Relaxed surfaces of TlIn7P8S32 (P2)

Miller indices refer to the conventional cell with roughly a = 11.1 Å, b = 18.2 Å, c = 5.5 Å, beta = 90.0°. A slab's termination, or an adsorbate's site, needn't be the most stable one. Unless it was free, the lattice is the bulk crystal's, which may come from another functional.

A (100) slab (7 In, 8 P, 32 S and 1 Tl atoms), relaxed in r2SCAN+rVV10 with the first 16 atoms held:
48
Lattice="5.529 0 0 0 18.1587 0 0 0 25.423" pbc="T T F"
Tl 0.001 0 11.338
P 2.766 6.811 11.338
In 0.001 9.079 11.338
P 2.766 15.853 11.338
S 4.12 5.731 12.41
S 4.13 14.776 12.403
S 1.693 7.89 12.692
S 1.728 16.927 12.717
S 1.063 3.365 12.76
S 1.076 12.422 12.75
S 4.176 10.268 13.029
S 4.145 1.228 13.061
P 5.52 2.29 14.118
In 2.765 4.55 14.105
P 0.002 11.343 14.104
In 2.77 13.608 14.104
S 0.963 3.424 7.114
S 0.941 12.448 7.14
S 4.075 1.107 7.302
S 4.049 10.148 7.308
P 5.315 2.184 8.292
P 5.285 11.212 8.313
In 2.317 3.75 9.12
In 2.291 12.79 9.139
S 1.312 1.222 9.43
S 1.267 10.245 9.48
S 4.559 3.373 9.865
S 4.529 12.407 9.884
S 3.762 16.937 9.93
S 3.808 7.907 9.966
S 1.363 5.747 10.282
S 1.347 14.796 10.29
S 1.399 1.215 15.161
S 1.409 10.285 15.161
S 4.484 3.387 15.495
S 4.491 12.438 15.479
S 3.765 16.966 15.548
S 3.764 7.89 15.554
S 1.501 14.794 15.948
S 1.498 5.725 15.959
In 0.471 8.272 16.305
In 0.47 17.352 16.302
P 3.009 6.693 17.124
P 3.011 15.762 17.113
S 4.248 5.632 18.129
S 4.251 14.701 18.116
S 1.825 7.927 18.3
S 1.827 16.994 18.292

A (10-1) slab (21 In, 24 P, 96 S and 3 Tl atoms), relaxed in r2SCAN+rVV10 with the first 64 atoms held:
144
Lattice="12.3641 0 0 0 18.1587 0 0 0 29.5164" pbc="T T F"
In 3.711 13.609 11.649
In 3.713 4.551 11.654
P 9.89 6.815 11.652
P 9.882 15.869 11.669
S 5.453 1.195 11.981
S 5.449 10.263 11.981
S 12.038 3.382 12.145
S 12.036 12.427 12.157
S 11.457 7.891 12.384
S 11.442 16.93 12.426
S 5.692 14.787 12.546
S 5.681 5.739 12.558
In 7.419 0.002 12.888
P 1.237 2.306 12.888
In 7.419 9.079 12.888
P 1.237 11.348 12.888
S 9.156 5.739 13.218
S 9.145 14.787 13.23
S 3.38 7.891 13.393
S 3.395 16.93 13.35
S 2.799 3.382 13.631
S 2.802 12.427 13.62
S 9.384 1.195 13.796
S 9.389 10.263 13.795
In 11.125 4.551 14.123
P 4.948 6.815 14.124
In 11.126 13.609 14.127
P 4.955 15.869 14.107
S 0.467 1.231 14.434
S 0.506 10.269 14.454
S 7.09 3.357 14.631
S 7.088 12.415 14.628
S 6.507 16.963 14.848
S 6.511 7.894 14.858
S 0.729 5.736 15.032
S 0.726 14.794 15.047
Tl 2.473 0 15.361
P 8.655 2.277 15.361
In 2.473 9.08 15.361
P 8.655 11.339 15.361
S 4.217 5.736 15.69
S 4.22 14.794 15.674
S 10.799 7.894 15.864
S 10.804 16.963 15.873
S 10.221 3.357 16.09
S 10.222 12.415 16.093
S 4.479 1.231 16.288
S 4.441 10.269 16.268
In 6.186 4.551 16.599
P 12.363 6.815 16.597
In 6.185 13.609 16.594
P 12.355 15.869 16.614
S 7.926 1.195 16.926
S 7.922 10.263 16.926
S 2.147 3.382 17.09
S 2.145 12.427 17.102
S 1.566 7.891 17.329
S 1.551 16.93 17.371
S 8.155 5.739 17.503
S 8.165 14.787 17.491
In 9.892 0.002 17.833
P 3.71 2.306 17.833
In 9.892 9.079 17.833
P 3.71 11.348 17.833
S 9.828 3.624 7.236
S 9.84 12.659 7.258
S 3.674 6.289 7.5
S 7.409 6.342 7.539
S 3.737 15.338 7.497
S 7.439 15.421 7.546
S 0.674 2.747 7.996
S 0.697 11.819 8.023
P 11.166 2.552 8.242
P 11.191 11.611 8.265
S 1.089 17.003 8.299
S 1.018 7.956 8.385
In 5.655 7.621 8.569
In 5.697 16.718 8.58
S 6.741 0.957 8.7
S 6.73 10.017 8.697
In 8.412 4.805 9.079
P 2.636 6.909 9.123
In 8.416 13.869 9.087
P 2.677 15.964 9.1
S 10.319 1.21 9.438
S 10.363 10.257 9.474
S 4.563 3.3 9.617
S 4.554 12.358 9.613
S 10.553 5.722 10.066
S 10.554 14.778 10.084
P 6.1 11.194 10.249
S 3.939 17.121 10.242
P 6.107 2.135 10.254
S 3.929 8.042 10.256
Tl 0.061 18.068 10.345
S 1.785 5.51 10.38
In 0.038 9.028 10.371
S 1.799 14.583 10.359
S 7.71 3.281 10.898
S 8.346 7.939 10.893
S 7.705 12.341 10.895
S 8.35 17.006 10.902
S 2.011 1.26 11.332
S 1.964 10.294 11.308
S 11.633 5.763 18.178
S 11.624 14.808 18.186
S 5.899 16.819 18.542
S 5.255 3.431 18.599
S 5.891 7.815 18.584
S 5.259 12.467 18.59
S 11.808 0.975 19.108
In 1.196 4.495 19.111
S 11.826 10.038 19.095
In 1.215 13.579 19.125
S 9.654 3.503 19.221
P 7.501 6.68 19.23
S 9.669 12.555 19.227
P 7.514 15.707 19.228
S 3.035 1.213 19.405
S 3.045 10.255 19.42
S 9.042 7.844 19.872
S 9.029 16.91 19.867
S 3.23 5.721 20.023
S 3.24 14.782 20.047
Tl 5.315 0.292 20.361
P 10.951 2.379 20.356
In 5.183 9.338 20.4
P 10.975 11.432 20.357
S 6.867 5.515 20.795
S 6.888 14.537 20.783
In 7.955 3.147 20.95
In 7.953 12.128 20.919
S 0.201 3.427 21.096
S 0.221 12.482 21.097
P 2.404 7.082 21.226
P 2.399 16.144 21.25
S 0.516 16.333 21.434
S 0.534 7.299 21.464
S 9.908 1.764 21.983
S 6.144 1.917 21.984
S 9.937 10.805 21.98
S 6.193 10.858 21.952
S 3.759 8.127 22.23
S 3.723 17.194 22.256

A (11-1) slab (21 In, 24 P, 96 S and 3 Tl atoms), relaxed in r2SCAN+rVV10 with the first 56 atoms held:
144
Lattice="12.3641 0 0 -2.4731 18.82 0 0 0 28.5411" pbc="T T F"
In 11.125 3.417 11.799
In 7.419 8.111 11.797
In 3.711 12.806 11.792
Tl 0 17.521 11.798
S 7.09 2.131 11.976
S 3.38 6.831 11.972
S -0.328 11.533 11.971
S 8.331 16.232 11.978
P 8.655 0.897 12.396
P 4.948 5.601 12.395
P 1.237 10.299 12.394
P 9.882 14.982 12.405
S 0.729 4.322 12.988
S 9.389 9.014 12.983
S 5.692 13.707 12.967
S 2.006 18.465 13.015
S 10.221 1.748 13.383
S 6.511 6.45 13.386
S 2.802 11.149 13.383
S -0.922 15.807 13.415
S 4.217 4.149 13.622
S 0.506 8.847 13.621
S 9.145 13.528 13.627
S 5.453 18.262 13.622
In 6.186 2.766 14.188
In 2.473 7.461 14.183
In -1.238 12.155 14.183
In 7.419 16.873 14.184
S 3.395 15.564 14.306
S 2.147 1.51 14.355
S 10.799 6.186 14.357
S 7.088 10.872 14.353
P 3.71 0.276 14.789
P -0.001 4.952 14.781
P 8.655 9.642 14.777
P 4.955 14.341 14.758
S 8.155 3.675 15.373
S 4.441 8.371 15.371
S 0.726 13.057 15.382
S 9.384 17.785 15.373
S 5.272 1.119 15.789
S 1.566 5.797 15.77
S 10.222 10.487 15.767
S 6.507 15.202 15.76
S 11.629 3.501 16.01
S 7.922 8.191 16.005
S 4.22 12.892 15.987
S 0.467 17.653 15.998
In 1.234 2.117 16.57
In 9.892 6.811 16.569
In 6.185 11.507 16.563
Tl 2.473 16.222 16.569
S 9.563 0.832 16.747
S 5.853 5.532 16.743
S 2.145 10.234 16.743
S -1.56 14.933 16.749
S 5.652 3.751 7.446
S 1.933 8.454 7.435
S 10.588 13.149 7.44
S 8.665 2.278 7.517
S 4.954 6.992 7.512
S 1.246 11.694 7.524
S 9.909 16.39 7.533
S 6.895 17.858 7.45
P 6.809 2.203 7.9
P 3.099 6.916 7.899
P -0.61 11.61 7.9
P 8.053 16.311 7.909
S 2.406 1.64 8.169
S 11.062 6.31 8.186
S 7.356 11.007 8.182
S 3.681 15.707 8.175
S 5.802 0.692 8.702
S 2.097 5.411 8.717
S 10.75 10.097 8.704
S 7.045 14.798 8.707
In 3.829 3.583 9.287
In 0.119 8.275 9.283
In 8.773 12.971 9.285
In 5.066 17.694 9.282
S 1.058 16.981 9.528
S -0.218 2.918 9.587
S 8.446 7.591 9.596
S 4.736 12.281 9.591
P 1.423 1.725 9.943
P 2.684 15.801 9.941
P 10.088 6.406 9.963
P 6.378 11.097 9.958
S 9.339 0.255 10.592
S 5.633 4.961 10.591
S 1.921 9.658 10.589
S -1.793 14.347 10.599
S 0.554 0.052 10.774
S 9.246 4.731 10.834
S 5.539 9.418 10.823
S 1.842 14.127 10.809
S 2.767 2.506 11.282
S -0.93 7.209 11.288
S 7.722 11.897 11.286
S 4.005 16.624 11.281
P 7.362 4.229 17.159
P 3.649 8.927 17.158
P -0.052 13.627 17.174
P 8.6 18.35 17.16
S 8.169 12.214 17.844
S 3.201 2.817 17.875
S -0.511 7.509 17.877
S 4.493 16.965 17.9
S 0.193 0.573 18.23
S 8.843 5.274 18.234
S 5.129 9.982 18.235
S 1.402 14.608 18.277
S 6.68 2.792 18.414
S 2.967 7.491 18.411
S -0.768 12.166 18.397
S 7.932 16.908 18.417
In 1.214 10.765 19.04
In 9.951 15.521 19.05
In 8.676 1.381 19.061
In 4.964 6.083 19.055
S 4.734 0.252 19.337
S 1.009 4.947 19.347
S 9.657 9.633 19.342
S 6.045 14.386 19.351
P 7.426 12.87 19.643
P 2.414 3.461 19.661
P 11.057 8.144 19.664
In 7.255 9.143 19.745
P 3.667 17.584 19.668
In 10.975 4.435 19.753
In -0.133 18.572 19.759
Tl 3.677 13.72 19.904
S 3.995 4.355 20.611
S 0.274 9.03 20.613
S 9.016 13.742 20.586
S 5.24 18.481 20.632
S 10.2 2.386 20.668
S 6.477 7.098 20.667
S -0.934 16.537 20.686
S 6.661 11.393 20.836
S 2.697 11.674 20.758
S 2.904 16.099 20.838
S 1.693 1.969 20.858
S 10.337 6.652 20.861

A (100) slab (14 In, 16 P, 64 S and 2 Tl atoms), relaxed in r2SCAN+rVV10 with the first 56 atoms held:
96
Lattice="5.529 0 0 0 18.1587 0 0 0 36.4832" pbc="T T F"
S 1.347 1.196 12.416
S 1.358 10.264 12.416
S 4.453 3.372 12.717
S 4.459 12.42 12.702
S 3.839 7.896 12.752
S 3.84 16.964 12.757
S 1.41 5.744 13.035
S 1.414 14.802 13.035
In 0.002 -0.002 14.109
P 2.767 6.819 14.109
In 0.002 9.079 14.109
P 2.767 15.882 14.109
S 4.123 5.744 15.182
S 4.119 14.802 15.182
S 1.08 3.372 15.5
S 1.695 7.896 15.465
S 1.074 12.42 15.515
S 1.693 16.964 15.461
S 4.186 1.196 15.801
S 4.176 10.264 15.801
P 0.014 2.29 16.857
In 2.769 4.55 16.87
P 0.002 11.343 16.871
In 2.764 13.608 16.871
S 1.389 1.228 17.914
S 1.357 10.268 17.947
S 4.47 3.365 18.216
S 4.458 12.422 18.225
S 3.841 7.89 18.284
S 3.806 16.927 18.258
S 1.413 5.731 18.565
S 1.404 14.776 18.573
Tl 0.003 0 19.638
P 2.767 6.811 19.638
In 0.003 9.079 19.638
P 2.767 15.853 19.638
S 4.122 5.731 20.71
S 4.131 14.776 20.703
S 1.694 7.89 20.992
S 1.729 16.927 21.017
S 1.065 3.365 21.06
S 1.077 12.422 21.05
S 4.177 10.268 21.329
S 4.146 1.228 21.361
P 5.521 2.29 22.418
In 2.766 4.55 22.405
P 0.004 11.343 22.404
In 2.771 13.608 22.404
S 1.349 1.196 23.474
S 1.359 10.264 23.475
S 4.454 3.372 23.775
S 3.84 7.896 23.81
S 4.46 12.42 23.761
S 3.842 16.964 23.815
S 1.412 5.744 24.093
S 1.415 14.802 24.093
S 3.733 7.938 7.11
S 3.73 16.921 7.075
S 1.321 5.624 7.272
S 1.354 14.714 7.29
P 2.547 6.698 8.278
P 2.618 15.707 8.345
Tl 5.277 17.59 8.896
In 5.076 8.289 9.115
S 4.066 5.736 9.443
S 4.088 14.733 9.481
S 1.784 7.879 9.855
S 1.872 16.917 9.9
S 1.062 3.386 9.972
S 1.048 12.404 9.952
S 4.118 1.271 10.278
S 4.111 10.262 10.285
P 5.528 2.296 11.341
In 2.799 4.603 11.301
P 5.522 11.325 11.331
In 2.774 13.62 11.294
In 5.514 0.033 25.216
P 2.769 6.809 25.184
In 5.513 9.117 25.216
P 2.769 15.873 25.184
S 4.174 5.752 26.243
S 4.176 14.817 26.241
S 0.989 3.35 26.641
S 1.716 7.902 26.557
S 0.988 12.422 26.646
S 1.714 16.969 26.554
S 4.244 1.195 27.056
S 4.243 10.27 27.063
In 3.223 3.753 27.391
In 3.222 12.823 27.396
P 0.231 2.162 28.216
P 0.23 11.238 28.224
S 1.464 1.094 29.219
S 1.464 10.171 29.228
S 4.575 3.4 29.387
S 4.575 12.477 29.394

A (10-1) slab (35 In, 40 P, 160 S and 5 Tl atoms), relaxed in r2SCAN+rVV10 with the first 96 atoms held:
240
Lattice="12.3641 0 0 0 18.1587 0 0 0 39.4065" pbc="T T F"
S 6.507 16.963 14.848
S 6.511 7.894 14.858
S 0.729 5.736 15.032
S 0.726 14.794 15.047
Tl 2.473 0 15.361
P 8.655 2.277 15.361
In 2.473 9.08 15.361
P 8.655 11.339 15.361
S 4.217 5.736 15.69
S 4.22 14.794 15.674
S 10.799 7.894 15.864
S 10.804 16.963 15.873
S 10.221 3.357 16.09
S 10.222 12.415 16.093
S 4.479 1.231 16.288
S 4.441 10.269 16.268
In 6.186 4.551 16.599
P 12.363 6.815 16.597
In 6.185 13.609 16.594
P 12.355 15.869 16.614
S 7.926 1.195 16.926
S 7.922 10.263 16.926
S 2.147 3.382 17.09
S 2.145 12.427 17.102
S 1.566 7.891 17.329
S 1.551 16.93 17.371
S 8.155 5.739 17.503
S 8.165 14.787 17.491
In 9.892 0.002 17.833
P 3.71 2.306 17.833
In 9.892 9.079 17.833
P 3.71 11.348 17.833
S 11.629 5.739 18.163
S 11.619 14.787 18.175
S 5.853 7.891 18.338
S 5.868 16.93 18.295
S 5.272 3.382 18.576
S 5.275 12.427 18.565
S 11.857 1.195 18.741
S 11.862 10.263 18.74
In 1.234 4.551 19.068
P 7.421 6.815 19.069
In 1.235 13.609 19.072
P 7.428 15.869 19.052
S 2.94 1.231 19.379
S 2.979 10.269 19.399
S 9.563 3.357 19.576
S 9.562 12.415 19.573
S 8.985 7.894 19.803
S 8.98 16.963 19.793
S 3.202 5.736 19.977
S 3.199 14.794 19.992
Tl 4.946 0 20.306
P 11.128 2.277 20.306
In 4.946 9.08 20.306
P 11.128 11.339 20.306
S 6.69 5.736 20.635
S 6.693 14.794 20.619
S 0.908 7.894 20.809
S 0.913 16.963 20.818
S 0.33 3.357 21.035
S 0.331 12.415 21.039
S 6.952 1.231 21.233
S 6.914 10.269 21.213
In 8.659 4.551 21.544
P 2.472 6.815 21.542
In 8.658 13.609 21.539
P 2.464 15.869 21.559
S 10.399 1.195 21.871
S 10.395 10.263 21.871
S 4.62 3.382 22.035
S 4.618 12.427 22.047
S 4.04 7.891 22.274
S 4.024 16.93 22.316
S 10.628 5.739 22.448
S 10.638 14.787 22.437
In 0.001 0.002 22.778
P 6.183 2.306 22.778
In 0.001 9.079 22.778
P 6.183 11.348 22.778
S 1.738 5.739 23.109
S 1.728 14.787 23.12
S 8.341 16.93 23.24
S 8.326 7.891 23.283
S 7.745 3.382 23.522
S 7.748 12.427 23.51
S 1.966 1.195 23.686
S 1.971 10.263 23.685
In 3.707 4.551 24.013
P 9.894 6.815 24.014
In 3.708 13.609 24.017
P 9.901 15.869 23.998
S 5.414 1.231 24.324
S 5.452 10.269 24.344
S 12.036 3.357 24.521
S 12.035 12.415 24.518
S 9.857 3.609 7.136
S 9.882 12.661 7.158
S 3.74 6.373 7.364
S 7.46 6.368 7.439
S 3.8 15.419 7.362
S 7.495 15.449 7.446
S 0.703 2.732 7.881
S 0.737 11.825 7.923
P 11.197 2.545 8.147
P 11.232 11.619 8.173
S 1.162 17.079 8.2
S 1.089 8.03 8.277
In 5.717 7.659 8.483
In 5.76 16.753 8.492
S 6.831 0.967 8.556
S 6.823 10.024 8.554
In 8.466 4.831 8.968
P 2.691 6.947 8.997
In 8.475 13.898 8.978
P 2.735 16.002 8.977
S 10.361 1.221 9.37
S 4.646 3.287 9.439
S 10.409 10.276 9.397
S 4.64 12.346 9.435
S 10.612 5.72 9.962
S 10.614 14.78 9.99
P 6.199 2.143 10.109
P 6.195 11.201 10.103
S 1.813 5.511 10.191
S 3.984 8.022 10.189
S 1.834 14.587 10.18
S 4.001 17.102 10.174
In 0.091 9.053 10.282
Tl 0.111 18.085 10.266
S 7.767 3.308 10.786
S 8.408 7.943 10.848
S 7.766 12.365 10.779
S 8.406 17.008 10.861
S 2.044 1.286 11.267
S 1.997 10.322 11.252
In 3.736 4.528 11.431
In 3.743 13.583 11.431
P 9.962 6.794 11.561
P 9.948 15.849 11.588
S 5.532 1.2 11.817
S 5.53 10.271 11.818
S 12.052 3.42 12.064
S 12.053 12.47 12.087
S 11.544 7.872 12.281
S 11.512 16.919 12.341
S 5.68 5.704 12.524
S 5.697 14.748 12.513
P 1.263 2.347 12.813
P 1.265 11.391 12.825
In 7.44 9.063 12.859
In 7.438 18.148 12.861
S 9.177 5.743 13.132
S 9.157 14.787 13.148
S 3.382 16.913 13.332
S 3.363 7.88 13.384
S 2.838 3.453 13.506
S 2.846 12.497 13.498
S 9.399 1.203 13.779
S 9.403 10.27 13.779
In 11.129 4.534 14.087
P 4.944 6.798 14.099
In 11.126 13.6 14.097
P 4.953 15.85 14.081
S 0.488 1.285 14.378
S 0.534 10.323 14.412
S 7.093 3.36 14.608
S 7.092 12.418 14.605
S 11.453 7.899 24.772
S 11.45 16.965 24.762
S 5.649 5.783 24.968
S 5.645 14.849 24.981
P 1.24 2.259 25.275
In 7.419 9.071 25.281
P 1.241 11.321 25.275
Tl 7.429 18.153 25.3
S 9.148 5.743 25.596
S 9.15 14.804 25.584
S 3.34 7.96 25.875
S 3.342 17.027 25.885
S 2.817 3.346 25.989
S 2.821 12.403 25.992
S 9.427 1.245 26.279
S 9.363 10.279 26.25
In 11.11 4.535 26.521
In 11.095 13.575 26.514
P 4.919 6.854 26.552
P 4.91 15.908 26.573
S 0.509 1.156 26.848
S 0.505 10.226 26.849
S 7.022 3.355 27.093
S 6.998 12.416 27.11
S 6.5 7.928 27.288
S 6.471 16.965 27.355
S 0.662 14.778 27.537
S 0.655 5.752 27.561
P 8.596 2.275 27.838
P 8.575 11.331 27.82
In 2.458 9.065 27.939
In 2.449 18.134 27.938
S 4.185 5.79 28.127
S 4.167 14.829 28.134
S 10.15 3.437 28.547
S 10.138 12.469 28.535
S 10.775 7.843 28.593
S 10.786 16.832 28.553
In 6.09 4.514 29.091
In 6.103 13.61 29.12
S 4.357 0.978 29.181
S 2.177 3.487 29.18
S 4.386 10.039 29.174
S 2.196 12.525 29.185
P 12.354 6.695 29.268
P 0.007 15.701 29.258
S 7.939 1.192 29.412
S 7.926 10.251 29.418
S 1.542 7.842 29.936
S 1.53 16.888 29.926
S 8.131 5.738 29.992
S 8.144 14.796 30.026
Tl 10.232 0.302 30.374
P 3.475 2.415 30.37
In 10.069 9.364 30.407
P 3.502 11.465 30.377
S 11.728 5.534 30.835
S 11.75 14.536 30.816
In 0.472 3.189 30.926
In 0.473 12.157 30.898
S 5.072 3.498 31.093
S 5.089 12.554 31.106
P 7.309 7.083 31.215
P 7.312 16.15 31.246
S 5.43 16.342 31.437
S 5.44 7.294 31.465
S 11.085 10.883 31.947
S 2.42 1.841 32.004
S 11.036 1.947 31.977
S 2.452 10.877 32.007
S 8.663 8.122 32.227
S 8.639 17.187 32.259

A (100) slab (14 In, 16 P, 64 S and 2 Tl atoms), relaxed in r2SCAN+rVV10 with the first 56 atoms held:
96
Lattice="5.529 0 0 0 18.1587 0 0 0 36.4813" pbc="T T F"
S 4.12 5.731 12.41
S 4.13 14.776 12.403
S 1.693 7.89 12.692
S 1.728 16.927 12.717
S 1.063 3.365 12.76
S 1.076 12.422 12.75
S 4.176 10.268 13.029
S 4.145 1.228 13.061
P 5.52 2.29 14.118
In 2.765 4.55 14.105
P 0.002 11.343 14.104
In 2.77 13.608 14.104
S 1.347 1.196 15.174
S 1.358 10.264 15.174
S 4.453 3.372 15.475
S 3.839 7.896 15.51
S 4.459 12.42 15.461
S 3.84 16.964 15.515
S 1.41 5.744 15.793
S 1.414 14.802 15.793
In 0.002 -0.002 16.867
P 2.767 6.819 16.867
In 0.002 9.079 16.867
P 2.767 15.882 16.867
S 4.123 5.744 17.94
S 4.119 14.802 17.94
S 1.695 7.896 18.223
S 1.693 16.964 18.219
S 1.08 3.372 18.258
S 1.074 12.42 18.273
S 4.186 1.196 18.559
S 4.176 10.264 18.559
P 0.014 2.29 19.615
In 2.769 4.55 19.628
P 0.002 11.343 19.63
In 2.764 13.608 19.629
S 1.389 1.228 20.672
S 1.357 10.268 20.705
S 4.47 3.365 20.974
S 3.841 7.89 21.042
S 4.458 12.422 20.983
S 3.806 16.927 21.016
S 1.413 5.731 21.323
S 1.404 14.776 21.331
Tl 0.003 0 22.396
P 2.767 6.811 22.396
In 0.003 9.079 22.396
P 2.767 15.853 22.396
S 4.122 5.731 23.468
S 4.131 14.776 23.461
S 1.694 7.89 23.75
S 1.065 3.365 23.818
S 1.077 12.422 23.809
S 1.729 16.927 23.775
S 4.146 1.228 24.12
S 4.177 10.268 24.087
S 0.983 3.458 7.068
S 0.948 12.47 7.111
S 4.101 1.126 7.245
S 4.063 10.161 7.274
P 5.335 2.207 8.236
P 5.294 11.228 8.279
In 2.337 3.781 9.078
In 2.299 12.805 9.112
S 1.341 1.243 9.363
S 1.284 10.259 9.438
S 4.576 3.377 9.822
S 3.819 7.893 9.948
S 4.535 12.407 9.86
S 3.765 16.921 9.908
S 1.359 5.74 10.27
S 1.339 14.788 10.28
Tl 0.024 0.045 11.258
P 2.765 6.801 11.321
In 0.018 9.109 11.29
P 2.761 15.842 11.322
P 5.523 2.277 25.191
In 2.748 4.584 25.213
P 0.004 11.334 25.179
In 2.75 13.647 25.212
S 1.402 1.201 26.228
S 1.412 10.276 26.232
S 4.476 3.372 26.568
S 3.752 7.888 26.641
S 4.479 12.426 26.553
S 3.751 16.962 26.638
S 1.478 5.737 27.06
S 1.478 14.806 27.054
In 0.457 8.287 27.393
In 0.454 17.368 27.393
P 2.994 6.706 28.22
P 2.993 15.774 28.213
S 4.228 5.641 29.225
S 4.228 14.708 29.216
S 1.811 7.946 29.39
S 1.811 17.014 29.385
